Relaxed structures from a DFT study of these cases:
- tetrakis(dimethylamido)hafnium adsorbed on a full inhibitor layer of hexafluoroacetylacetone (enol) (bound by Hhfac + OH* → C5HO2F6* + H2O; 2.5 per nm²) on amorphous HfO2 with 6.7 OH per nm²
- the reaction Hf(NMe2)4 → HfC8H24N4(H)* (in which the surface's O-H bond parts, with what it took from the surface in brackets; Hf(NMe2)4 = tetrakis(dimethylamido)hafnium) at a full inhibitor layer of hexafluoroacetylacetone (enol) (bound by Hhfac + OH* → C5HO2F6* + H2O; 2.5 per nm²) on amorphous HfO2 with 6.7 OH per nm²
- the reaction O-H* + Hf(NMe2)4 → O-Hf(NMe2)3* + HNMe2 (Hf(NMe2)4 = tetrakis(dimethylamido)hafnium) at a full inhibitor layer of hexafluoroacetylacetone (enol) (bound by Hhfac + OH* → C5HO2F6* + H2O; 2.5 per nm²) on amorphous HfO2 with 6.7 OH per nm²
- the reaction [C5HF6O2]* + Hf(NMe2)4 → NMe2* + [C5HF6O2]Hf(NMe2)3* (Hf(NMe2)4 = tetrakis(dimethylamido)hafnium) at a full inhibitor layer of hexafluoroacetylacetone (enol) (bound by Hhfac + OH* → C5HO2F6* + H2O; 2.5 per nm²) on amorphous HfO2 with 6.7 OH per nm²
- tetrakis(dimethylamido)hafnium adsorbed on a full inhibitor layer of hexafluoroacetylacetone (enol) (bound by Hhfac + OH* → C5HO2F6* + H2O; 2.5 per nm²), less one molecule per cell, on amorphous HfO2 with 6.7 OH per nm²
- the reaction Hf(NMe2)4 → HfC8H24N4(H)* (in which the surface's O-H bond parts, with what it took from the surface in brackets; Hf(NMe2)4 = tetrakis(dimethylamido)hafnium) at a full inhibitor layer of hexafluoroacetylacetone (enol) (bound by Hhfac + OH* → C5HO2F6* + H2O; 2.5 per nm²), less one molecule per cell, on amorphous HfO2 with 6.7 OH per nm²
- the reaction O-H* + Hf(NMe2)4 → O-Hf(NMe2)3* + HNMe2 (Hf(NMe2)4 = tetrakis(dimethylamido)hafnium) at a full inhibitor layer of hexafluoroacetylacetone (enol) (bound by Hhfac + OH* → C5HO2F6* + H2O; 2.5 per nm²), less one molecule per cell, on amorphous HfO2 with 6.7 OH per nm²
- the reaction [C5HF6O2]* + Hf(NMe2)4 → NMe2* + [C5HF6O2]Hf(NMe2)3* (Hf(NMe2)4 = tetrakis(dimethylamido)hafnium) at a full inhibitor layer of hexafluoroacetylacetone (enol) (bound by Hhfac + OH* → C5HO2F6* + H2O; 2.5 per nm²), less one molecule per cell, on amorphous HfO2 with 6.7 OH per nm²

They can include metastable forms and reference structures, such as a clean host or a free molecule. Learned potentials proposed many of the starting structures, and made any amorphous part.

A slab (C18F12H38Hf29N4O65), relaxed in r2SCAN+rVV10 with the first 49 atoms held:
166
Lattice="11.0452 0 0 -0.3012 10.8186 0 0 0 32.5" pbc="T T F"
H 3.936 6.808 6
O 4.147 7.473 6.655
H 0.503 1.544 7.021
H 2.618 3.776 7.005
O 1.034 0.885 7.479
O 1.971 3.436 7.627
H 6.892 8.544 7.691
O 1.544 9.102 7.869
O 9.528 8.735 8.066
Hf 3.057 7.979 8.209
H 4.377 10.627 8.22
O 2.018 6.307 8.3
O 4.565 9.685 8.312
O 6.901 8.257 8.61
Hf -0.088 9.996 8.559
O 10.165 4.413 8.75
Hf 2.333 1.742 8.914
O 4.261 1.958 8.916
Hf 1.026 4.792 8.981
H 6.879 6.044 8.958
O 9.872 0.572 9.287
O 6.962 5.309 9.578
O 7.571 2.533 9.751
Hf 8.725 8.243 9.782
O 1.72 0.124 9.932
Hf 5.617 9.168 10.042
O 1.548 3.061 10.13
Hf 8.717 4.309 10.109
O 3.958 7.954 10.117
Hf 5.618 2.347 10.356
O 9.403 6.454 10.389
O 10.53 9.066 10.431
O 5.564 0.263 10.567
Hf 8.797 1.012 10.78
O 7.66 9.826 10.836
O 0.983 5.385 10.872
O 5.046 4.194 10.951
O 6.887 7.56 10.973
O 9.74 2.813 11.216
Hf 6.206 5.764 11.69
O 1.466 8.172 11.661
Hf 0.733 10.249 11.7
Hf -0.152 6.857 11.828
Hf 0.517 3.438 11.92
O 7.726 4.499 11.956
O 4.279 2.079 12.061
O 6.846 1.814 12.203
Hf 3.387 7.977 12.179
O 5.192 9.052 12.168
O 9.954 0.182 12.26
O 0.992 1.497 12.35
O 4.19 6.145 12.384
O 10.291 5.05 12.602
O 2.789 10.18 12.566
Hf 5.155 0.313 12.655
Hf 7.403 8.715 12.729
O 9.411 8.128 12.808
Hf 4.062 3.933 12.851
O 2.076 4.105 13.195
O 6.878 6.843 13.361
O 6.698 10.463 13.504
Hf 7.411 3.172 13.607
O 5.796 4.376 13.66
O 0.419 9.908 13.724
O 0.398 6.873 13.927
Hf 10.743 1.066 13.99
O -0.04 3.156 14.19
O 8.823 1.772 14.309
O 3.043 8.093 14.272
O 4.438 0.191 14.546
Hf 10.285 5.149 14.584
O 3.789 2.766 14.725
Hf 2.249 10.124 14.729
O 8.317 4.718 14.771
Hf 10.135 8.615 14.769
O 7.875 8.704 14.907
O 1.52 1.2 15.051
O 6.482 1.937 15.076
Hf 1.889 3.302 15.106
H 4.841 7.6 15.051
Hf 7.831 0.197 15.17
Hf 7.458 6.616 15.232
Hf 1.895 6.844 15.42
O 9.551 10.524 15.377
O 3.331 5.286 15.47
O 9.48 6.833 15.614
O 5.442 7.165 15.68
O 0.832 5.027 15.823
O 0.944 8.631 15.864
Hf 4.772 1.561 16.061
O 3.069 10.646 16.626
O 6.427 0.093 16.7
H 7.03 4.586 16.872
O 6.765 5.513 16.881
Hf 4.612 5.681 16.913
O 5.05 3.557 16.997
F 10.762 2.619 17.114
O 2.393 2.699 17.168
O 2.952 7.036 17.237
H 5.909 10.145 17.241
H 2.454 10.673 17.366
H 2.973 7.836 17.769
H 5.032 3.348 17.94
H -0.069 6.314 18.061
C 1.803 2.24 18.184
C 0.315 2.598 18.324
O 5.469 7.311 18.329
O 4.626 1.386 18.401
H 8.399 4.312 18.616
H 9.31 6.338 18.648
H 10.243 7.838 18.602
C 10.309 6.759 18.815
F 0.186 3.817 18.861
O 4.069 5.034 18.921
H 8.108 2.613 19.05
F 10.69 1.731 19.089
C 2.374 1.494 19.203
C 3.742 1.183 19.256
H 6.835 3.818 19.294
F 6.485 9.565 19.288
C 7.926 3.657 19.353
C 5.591 7.376 19.566
H 1.777 6.653 19.675
H 1.753 1.208 20.038
F 7.815 8.01 19.97
C 4.26 5.441 20.105
C 6.556 8.469 20.056
N 10.773 6.5 20.162
F 3.848 9.892 20.203
H 1.039 8.156 20.256
C 1.038 7.059 20.386
C 4.204 0.399 20.5
C 4.995 6.536 20.518
N 8.431 3.928 20.673
F 5.452 0.698 20.837
F 2.365 4.239 20.832
F 4.31 3.361 21.203
C 3.626 4.527 21.155
F 6.331 8.831 21.322
H 8.145 1.955 21.391
Hf 9.676 5.355 21.444
H 1.387 6.84 21.399
F 3.42 0.592 21.567
C 7.892 2.996 21.648
H 5.123 6.735 21.57
H 10.834 2.56 21.711
H 6.796 3.058 21.718
F 3.641 5.051 22.385
H 10.019 8.221 22.35
H 1.283 2.807 22.633
C 0.197 2.985 22.633
H 8.302 3.192 22.646
N -0.115 4.394 22.73
N 8.678 6.64 22.676
H 8.391 8.734 22.818
C 9.164 7.969 22.983
H 7.142 5.308 23.209
H 6.707 7.021 23.344
H 10.824 2.414 23.479
C 7.527 6.296 23.478
C 0.428 4.981 23.935
H 1.526 4.92 23.956
H 0.147 6.034 24.012
H 9.481 8.054 24.036
H 7.763 6.283 24.555
H 0.057 4.472 24.839

A slab (C10F12H14Hf28O65), relaxed in r2SCAN+rVV10 with the first 49 atoms held:
129
Lattice="11.0452 0 0 -0.3012 10.8186 0 0 0 30" pbc="T T F"
H 3.936 6.808 6
O 4.147 7.473 6.655
H 0.503 1.544 7.021
H 2.618 3.776 7.005
O 1.034 0.885 7.479
O 1.971 3.436 7.627
H 6.892 8.544 7.691
O 1.544 9.102 7.87
O 9.528 8.735 8.066
Hf 3.057 7.979 8.209
H 4.377 10.627 8.22
O 2.018 6.307 8.3
O 4.565 9.685 8.312
O 6.901 8.257 8.61
Hf -0.088 9.996 8.559
O 10.165 4.413 8.75
Hf 2.333 1.742 8.914
O 4.261 1.958 8.916
Hf 1.026 4.792 8.981
H 6.879 6.044 8.958
O 9.872 0.572 9.287
O 6.962 5.309 9.578
O 7.571 2.533 9.751
Hf 8.725 8.243 9.782
O 1.72 0.124 9.932
Hf 5.617 9.168 10.042
O 1.548 3.061 10.13
Hf 8.717 4.309 10.109
O 3.958 7.954 10.117
Hf 5.618 2.347 10.356
O 9.403 6.454 10.389
O 10.53 9.066 10.431
O 5.564 0.263 10.567
Hf 8.797 1.012 10.78
O 7.66 9.826 10.836
O 0.983 5.385 10.872
O 5.046 4.194 10.951
O 6.887 7.56 10.973
O 9.74 2.813 11.216
Hf 6.206 5.764 11.69
O 1.466 8.172 11.661
Hf 0.733 10.249 11.7
Hf -0.152 6.857 11.828
Hf 0.517 3.438 11.92
O 7.726 4.499 11.956
O 4.279 2.079 12.061
O 6.846 1.814 12.203
Hf 3.387 7.977 12.179
O 5.192 9.052 12.168
O 9.969 0.183 12.251
O 0.999 1.502 12.351
O 4.184 6.146 12.383
O 10.292 5.047 12.604
O 2.795 10.182 12.576
Hf 5.145 0.309 12.654
Hf 7.395 8.705 12.732
Hf 4.054 3.934 12.842
O 9.407 8.127 12.805
O 2.067 4.118 13.207
O 6.855 6.847 13.374
O 6.693 10.458 13.504
Hf 7.412 3.18 13.6
O 5.792 4.377 13.636
O 0.429 9.911 13.723
O 0.39 6.876 13.924
Hf 10.748 1.067 13.984
O -0.038 3.156 14.208
O 8.828 1.776 14.285
O 3.045 8.087 14.267
O 4.433 0.225 14.553
Hf 10.281 5.149 14.588
O 3.788 2.789 14.685
Hf 2.252 10.139 14.748
O 8.304 4.739 14.764
Hf 10.141 8.617 14.761
O 7.879 8.688 14.91
H 4.827 7.51 15.013
O 1.53 1.195 15.051
O 6.51 1.95 15.097
Hf 1.893 3.312 15.118
Hf 7.833 0.203 15.16
Hf 7.475 6.62 15.252
Hf 1.894 6.848 15.418
O 9.548 10.523 15.357
O 3.302 5.281 15.539
O 9.492 6.837 15.627
O 5.429 7.133 15.679
O 0.823 5.031 15.831
O 0.945 8.646 15.854
Hf 4.774 1.617 16.046
O 6.425 0.041 16.662
O 3.127 10.632 16.665
O 5.249 3.714 16.794
H 6.202 3.739 16.95
Hf 4.609 5.696 16.953
O 2.663 2.583 17.087
O 6.866 5.713 17.076
H 5.85 10.056 17.114
F 0.028 2.645 17.216
O 2.968 7.166 17.189
H 2.553 10.638 17.438
H 3.029 8.065 17.524
F 0.381 0.589 17.823
H 7.181 6.097 17.899
C 0.63 1.869 18.141
C 2.147 2.095 18.146
O 5.004 1.641 18.309
O 5.304 7.153 18.576
O 3.597 5.002 18.767
C 2.834 1.686 19.265
C 4.246 1.679 19.287
F 0.052 2.107 19.318
F 1.086 4.596 19.598
C 4.731 7.491 19.637
F 6.334 9.243 19.733
C 3.189 5.637 19.776
F 4.224 9.763 19.78
H 2.286 1.45 20.163
C 5.15 8.858 20.197
C 3.69 6.828 20.284
C 1.992 5 20.496
F 6.104 1.128 20.678
C 4.946 1.785 20.655
F 5.208 3.086 20.895
F 2.375 3.931 21.216
H 3.261 7.255 21.177
F 1.388 5.852 21.334
F 5.175 8.895 21.531
F 4.181 1.33 21.656

A slab (C18F12H38Hf29N4O65), relaxed in r2SCAN+rVV10 with the first 49 atoms held:
166
Lattice="11.0452 0 0 -0.3012 10.8186 0 0 0 32.5" pbc="T T F"
H 3.936 6.808 6
O 4.147 7.473 6.655
H 0.503 1.544 7.021
H 2.618 3.776 7.005
O 1.034 0.885 7.479
O 1.971 3.436 7.627
H 6.892 8.544 7.691
O 1.544 9.102 7.869
O 9.528 8.735 8.066
Hf 3.057 7.979 8.209
H 4.377 10.627 8.22
O 2.018 6.307 8.3
O 4.565 9.685 8.312
O 6.901 8.257 8.61
Hf -0.088 9.996 8.559
O 10.165 4.413 8.75
Hf 2.333 1.742 8.914
O 4.261 1.958 8.916
Hf 1.026 4.792 8.981
H 6.879 6.044 8.958
O 9.872 0.572 9.287
O 6.962 5.309 9.578
O 7.571 2.533 9.751
Hf 8.725 8.243 9.782
O 1.72 0.124 9.932
Hf 5.617 9.168 10.042
O 1.548 3.061 10.13
Hf 8.717 4.309 10.109
O 3.958 7.954 10.117
Hf 5.618 2.347 10.356
O 9.403 6.454 10.389
O 10.53 9.066 10.431
O 5.564 0.263 10.567
Hf 8.797 1.012 10.78
O 7.66 9.826 10.836
O 0.983 5.385 10.872
O 5.046 4.194 10.951
O 6.887 7.56 10.973
O 9.74 2.813 11.216
Hf 6.206 5.764 11.69
O 1.466 8.172 11.661
Hf 0.733 10.249 11.7
Hf -0.152 6.857 11.828
Hf 0.517 3.438 11.92
O 7.726 4.499 11.956
O 4.279 2.079 12.061
O 6.846 1.814 12.203
Hf 3.387 7.977 12.179
O 5.192 9.052 12.168
O 9.972 0.185 12.25
O 1.004 1.502 12.351
O 4.181 6.142 12.378
Hf 5.14 0.312 12.646
O 10.287 5.047 12.608
O 2.795 10.173 12.571
Hf 7.387 8.691 12.743
Hf 4.054 3.937 12.846
O 9.41 8.115 12.803
O 2.063 4.121 13.208
O 6.83 6.844 13.389
O 6.687 10.465 13.502
Hf 7.425 3.187 13.579
O 5.796 4.369 13.644
O 0.432 9.903 13.725
O 0.397 6.866 13.938
Hf 10.753 1.065 13.982
O -0.038 3.155 14.204
O 8.827 1.78 14.289
O 3.04 8.085 14.276
O 4.414 0.25 14.535
Hf 10.276 5.154 14.592
O 3.781 2.788 14.67
Hf 2.259 10.119 14.739
O 8.296 4.734 14.797
Hf 10.142 8.608 14.757
O 7.877 8.695 14.884
O 1.536 1.189 15.048
Hf 7.818 0.223 15.145
O 6.501 1.986 15.083
Hf 1.898 3.313 15.11
H 4.796 7.542 15.05
Hf 7.455 6.635 15.297
O 9.54 10.526 15.338
Hf 1.909 6.828 15.443
O 3.328 5.281 15.529
O 9.491 6.84 15.64
O 5.399 7.192 15.729
O 0.816 5.015 15.845
O 0.949 8.632 15.872
Hf 4.752 1.61 16.05
H 6.118 3.742 16.253
O 6.318 0.098 16.603
O 3.17 10.584 16.641
O 5.299 3.675 16.764
H 5.63 10.102 16.94
H 7.938 3.734 16.993
Hf 4.636 5.673 16.996
F 0.047 2.517 17.097
O 2.689 2.483 17.087
O 6.893 5.864 17.115
H 8.457 9.449 17.232
O 2.922 7.002 17.278
H 2.655 10.474 17.446
H 6.852 8.721 17.468
F 0.323 0.426 17.647
H 7.682 2.132 17.744
H 2.887 7.771 17.849
C 8.038 3.156 17.907
C 0.608 1.681 17.997
C 7.723 9.124 17.986
C 2.128 1.877 18.052
H 9.089 3.117 18.173
H 9.419 5.616 18.271
O 4.984 1.607 18.444
H 7.415 10.026 18.535
H 10.283 8.81 18.706
H 6.315 3.565 18.846
O 3.88 4.727 18.756
O 5.367 6.931 18.811
N 8.282 8.136 18.869
N 7.298 3.785 19.024
Hf 7.4 6.306 19.069
C 2.742 1.345 19.163
F 0.007 1.901 19.178
F 1.363 4.19 19.216
C 4.134 1.453 19.333
H 10.231 4.481 19.334
C 9.867 5.511 19.285
H 10.733 6.186 19.256
F 3.251 8.832 19.442
C 9.492 8.67 19.46
F 5.281 9.513 19.52
C 3.333 5.296 19.789
H 9.298 9.662 19.898
H 2.126 1.01 19.982
C 4.89 7.204 20.079
C 4.423 8.682 20.111
H 7.583 2.026 20.18
H 9.865 8.016 20.245
C 7.723 3.107 20.26
C 2.081 4.598 20.274
N 8.925 5.825 20.34
H 8.778 3.31 20.422
C 3.715 6.391 20.469
C 4.637 1.49 20.796
F 5.77 0.811 20.986
F 2.332 3.506 21.028
F 1.299 5.387 21.029
N 6.121 6.952 20.976
H 6.87 8.938 20.986
F 4.889 2.775 21.126
H 7.171 3.478 21.119
H 3.126 6.725 21.311
F 4.186 9.109 21.363
H 5.512 4.99 21.48
C 9.503 5.719 21.646
F 3.731 1.025 21.664
C 6.754 8.1 21.664
H 9.952 4.729 21.827
H 10.305 6.454 21.816
C 5.902 5.88 21.963
H 7.75 7.786 21.969
H 6.861 5.645 22.418
H 8.752 5.88 22.42
H 6.181 8.399 22.546
H 5.202 6.189 22.746

A slab (C16F12H31Hf29N3O65), relaxed in r2SCAN+rVV10 with the first 49 atoms held:
156
Lattice="11.0452 0 0 -0.3012 10.8186 0 0 0 32.5" pbc="T T F"
H 3.936 6.808 6
O 4.147 7.473 6.655
H 0.503 1.544 7.021
H 2.618 3.776 7.005
O 1.034 0.885 7.479
O 1.971 3.436 7.627
H 6.892 8.544 7.691
O 1.544 9.102 7.869
O 9.528 8.735 8.066
Hf 3.057 7.979 8.209
H 4.377 10.627 8.22
O 2.018 6.307 8.3
O 4.565 9.685 8.312
O 6.901 8.257 8.61
Hf -0.088 9.996 8.559
O 10.165 4.413 8.75
Hf 2.333 1.742 8.914
O 4.261 1.958 8.916
Hf 1.026 4.792 8.981
H 6.879 6.044 8.958
O 9.872 0.572 9.287
O 6.962 5.309 9.578
O 7.571 2.533 9.751
Hf 8.725 8.243 9.782
O 1.72 0.124 9.932
Hf 5.617 9.168 10.042
O 1.548 3.061 10.13
Hf 8.717 4.309 10.109
O 3.958 7.954 10.117
Hf 5.618 2.347 10.356
O 9.403 6.454 10.389
O 10.53 9.066 10.431
O 5.564 0.263 10.567
Hf 8.797 1.012 10.78
O 7.66 9.826 10.836
O 0.983 5.385 10.872
O 5.046 4.194 10.951
O 6.887 7.56 10.973
O 9.74 2.813 11.216
Hf 6.206 5.764 11.69
O 1.466 8.172 11.661
Hf 0.733 10.249 11.7
Hf -0.152 6.857 11.828
Hf 0.517 3.438 11.92
O 7.726 4.499 11.956
O 4.279 2.079 12.061
O 6.846 1.814 12.203
Hf 3.387 7.977 12.179
O 5.192 9.052 12.168
O 9.974 0.182 12.248
O 1.003 1.503 12.353
O 4.182 6.144 12.381
Hf 5.139 0.309 12.648
O 10.292 5.048 12.606
O 2.796 10.182 12.573
Hf 7.389 8.702 12.735
Hf 4.057 3.934 12.847
O 9.404 8.122 12.803
O 2.069 4.116 13.204
O 6.833 6.851 13.377
O 6.692 10.463 13.498
Hf 7.422 3.182 13.594
O 5.797 4.372 13.645
O 0.433 9.909 13.725
O 0.395 6.876 13.929
Hf 10.752 1.069 13.983
O -0.034 3.157 14.208
O 8.83 1.774 14.278
O 3.042 8.096 14.273
O 4.435 0.234 14.546
Hf 10.282 5.152 14.59
O 3.79 2.779 14.681
Hf 2.257 10.137 14.744
O 8.306 4.727 14.776
Hf 10.14 8.613 14.755
O 7.875 8.696 14.907
O 1.528 1.198 15.059
O 6.53 1.963 15.127
Hf 1.901 3.318 15.112
H 4.822 7.571 15.08
Hf 7.828 0.204 15.15
Hf 7.459 6.618 15.258
Hf 1.904 6.844 15.428
O 9.548 10.527 15.35
O 3.314 5.275 15.517
O 9.486 6.837 15.617
O 5.424 7.183 15.739
O 0.826 5.03 15.832
O 0.939 8.64 15.867
Hf 4.775 1.609 16.055
O 6.382 0 16.633
H 6.227 3.739 16.629
O 3.14 10.627 16.647
O 5.278 3.674 16.798
H 5.692 9.973 16.884
Hf 4.605 5.659 16.973
O 2.687 2.552 17.087
O 6.889 5.76 17.056
F 0.031 2.669 17.225
O 2.949 7.085 17.224
H 2.598 10.573 17.44
H 9.322 9.351 17.542
H 2.98 7.897 17.734
F 0.32 0.589 17.778
H 7.911 3.354 17.753
H 7.621 9.207 18.015
C 0.627 1.85 18.11
C 2.148 2.028 18.112
H -0.157 7.697 18.134
O 5.004 1.572 18.37
C 8.648 9.078 18.365
O 3.732 4.88 18.746
O 5.42 6.953 18.7
C 8.032 3.243 18.833
N 8.889 7.719 18.811
Hf 7.456 6.308 18.864
H 8.898 2.599 19.002
C 10.305 7.482 19.041
C 2.794 1.546 19.226
H 7.15 2.724 19.222
F 1.116 4.655 19.22
F 3.725 9.125 19.244
H 8.818 9.811 19.17
C 4.199 1.542 19.308
F 0.089 2.079 19.317
H 10.481 6.443 19.315
N 8.241 4.545 19.454
F 5.825 9.48 19.547
C 3.237 5.542 19.748
H 10.692 8.123 19.847
C 5.013 7.268 19.981
C 4.779 8.791 20.021
H 2.21 1.282 20.093
C 1.919 4.974 20.249
C 3.747 6.611 20.396
H 9.982 4.031 20.532
C 4.792 1.58 20.733
C 8.984 4.452 20.697
F 6.003 1.03 20.805
N 6.261 6.88 20.838
H 5.659 4.863 20.931
F 2.105 3.846 20.971
F 1.236 5.821 21.044
F 4.913 2.867 21.117
H 9.128 5.443 21.146
H 3.203 7.037 21.226
H 7.097 8.799 21.237
F 4.498 9.233 21.258
H 8.474 3.819 21.44
F 3.998 0.978 21.631
C 6.001 5.644 21.6
C 6.862 7.874 21.753
H 6.934 5.328 22.063
H 7.794 7.447 22.122
H 5.25 5.805 22.379
H 6.21 8.08 22.606

A slab (C18F12H38Hf29N4O65), relaxed in r2SCAN+rVV10 with the first 49 atoms held:
166
Lattice="11.0452 0 0 -0.3012 10.8186 0 0 0 32.5" pbc="T T F"
H 3.936 6.808 6
O 4.147 7.473 6.655
H 0.503 1.544 7.021
H 2.618 3.776 7.005
O 1.034 0.885 7.479
O 1.971 3.436 7.627
H 6.892 8.544 7.691
O 1.544 9.102 7.869
O 9.528 8.735 8.066
Hf 3.057 7.979 8.209
H 4.377 10.627 8.22
O 2.018 6.307 8.3
O 4.565 9.685 8.312
O 6.901 8.257 8.61
Hf -0.088 9.996 8.559
O 10.165 4.413 8.75
Hf 2.333 1.742 8.914
O 4.261 1.958 8.916
Hf 1.026 4.792 8.981
H 6.879 6.044 8.958
O 9.872 0.572 9.287
O 6.962 5.309 9.578
O 7.571 2.533 9.751
Hf 8.725 8.243 9.782
O 1.72 0.124 9.932
Hf 5.617 9.168 10.042
O 1.548 3.061 10.13
Hf 8.717 4.309 10.109
O 3.958 7.954 10.117
Hf 5.618 2.347 10.356
O 9.403 6.454 10.389
O 10.53 9.066 10.431
O 5.564 0.263 10.567
Hf 8.797 1.012 10.78
O 7.66 9.826 10.836
O 0.983 5.385 10.872
O 5.046 4.194 10.951
O 6.887 7.56 10.973
O 9.74 2.813 11.216
Hf 6.206 5.764 11.69
O 1.466 8.172 11.661
Hf 0.733 10.249 11.7
Hf -0.152 6.857 11.828
Hf 0.517 3.438 11.92
O 7.726 4.499 11.956
O 4.279 2.079 12.061
O 6.846 1.814 12.203
Hf 3.387 7.977 12.179
O 5.192 9.052 12.168
O 9.973 0.183 12.253
O 1.002 1.504 12.359
O 4.18 6.144 12.383
Hf 5.143 0.309 12.65
O 10.295 5.046 12.604
O 2.793 10.186 12.574
Hf 7.389 8.697 12.738
Hf 4.059 3.935 12.846
O 9.408 8.12 12.806
O 2.068 4.115 13.204
O 6.842 6.846 13.367
O 6.689 10.461 13.499
Hf 7.427 3.18 13.595
O 5.798 4.366 13.651
O 0.43 9.91 13.728
O 0.392 6.873 13.932
Hf 10.754 1.066 13.99
O -0.031 3.158 14.22
O 8.832 1.765 14.285
O 3.025 8.102 14.265
O 4.437 0.222 14.553
Hf 10.283 5.152 14.587
O 3.789 2.77 14.68
Hf 2.254 10.14 14.743
O 8.326 4.714 14.761
Hf 10.133 8.611 14.759
O 7.888 8.715 14.909
H 4.777 7.631 14.975
O 1.534 1.199 15.068
O 6.529 1.957 15.127
Hf 1.907 3.324 15.111
Hf 7.84 0.183 15.154
Hf 7.445 6.606 15.271
Hf 1.903 6.839 15.423
O 9.563 10.527 15.38
O 3.31 5.283 15.491
O 9.484 6.833 15.642
O 5.386 7.259 15.635
O 0.818 5.028 15.861
O 0.935 8.636 15.875
Hf 4.787 1.612 16.048
H 6.168 3.785 16.612
O 6.42 0.003 16.659
O 3.137 10.607 16.666
O 5.228 3.664 16.812
Hf 4.682 5.729 16.886
O 6.755 5.72 16.908
H 5.782 9.963 16.939
O 2.669 2.571 17.105
F 0.019 2.575 17.225
O 2.989 7.161 17.201
H 3.123 8.088 17.428
H 2.564 10.582 17.439
H 8.715 3.864 17.65
F 0.382 0.522 17.832
H 9.905 8.406 17.751
H 9.78 5.263 17.881
C 0.641 1.8 18.129
C 2.155 2.039 18.135
H 7.477 5.677 18.251
O 5.022 1.617 18.359
C 9.134 4.547 18.395
O 5.346 7.192 18.53
H 8.411 8.072 18.637
C 9.419 8.516 18.727
O 3.691 4.976 18.76
H 9.275 9.586 18.931
H 6.682 3.63 18.984
H 1.052 8.268 18.956
H 9.726 3.97 19.105
N 8.034 5.268 19.081
C 2.826 1.591 19.251
C 4.234 1.595 19.31
F 0.077 2.045 19.33
F 4.1 9.712 19.463
C 4.791 7.502 19.601
C 7.091 4.326 19.722
F 1.146 4.721 19.722
F 6.233 9.389 19.67
C 3.342 5.579 19.804
N 10.201 7.864 19.776
C 0.486 8.416 19.886
H 2.259 1.311 20.125
C 5.048 8.938 20.056
H 0.447 9.497 20.081
H 6.261 4.889 20.153
C 3.852 6.763 20.323
H 7.583 3.753 20.513
C 2.167 4.943 20.564
Hf 8.997 6.522 20.613
F 6.079 1.036 20.723
C 4.875 1.609 20.714
H 1.026 7.938 20.703
F 5.042 2.885 21.126
H 9.898 3.457 21.101
F 2.498 3.772 21.127
H 3.449 7.17 21.235
F 4.913 9.113 21.379
H 8.513 9.558 21.365
F 4.11 0.995 21.63
F 1.72 5.731 21.557
N 7.749 7.641 21.746
N 9.859 5.355 22.018
C 10.115 3.931 22.058
C 7.954 9.025 22.135
H 0.12 3.717 22.298
H 7.007 9.551 22.29
H 6.879 5.855 22.466
C 6.939 6.921 22.716
H 9.498 3.438 22.824
H 5.912 7.304 22.75
H 8.52 9.09 23.078
C 10.189 5.979 23.29
H 9.985 7.054 23.264
H 0.206 5.847 23.531
H 7.357 6.999 23.731
H 9.604 5.546 24.114
